Relaxed surfaces of La2ZnO2 (I4/mmm)

Miller indices refer to the conventional cell with roughly a = 4.2 Å, c = 12.9 Å. A slab's termination, or an adsorbate's site, needn't be the most stable one. Unless it was free, the lattice is the bulk crystal's, which may come from another functional.

A (001) slab with C added as an adsorbate (CLa8O8Zn4), relaxed in RPBE with the first 12 atoms held:
21
Lattice="4.2066 4.2066 0 -4.2066 4.2066 0 0 0 26.5897" pbc="T T F"
La 0 0 6.737
La 0 4.207 6.737
O 0 2.103 7.705
O -2.103 4.207 7.705
O 2.103 4.207 7.705
O 0 6.31 7.705
La -2.103 2.103 9.048
La 2.103 2.103 9.048
Zn 0 0 11.007
Zn 0 4.207 11.007
La -2.103 2.103 13.083
La 2.103 2.103 13.083
O -2.103 4.207 14.06
O 2.103 4.207 14.19
O 0 2.103 14.297
O 0 6.31 14.297
La -4.131 4.207 15.476
La -0.076 4.207 15.476
C -2.103 4.207 17.16
Zn -2.103 2.358 17.734
Zn -2.103 6.056 17.734
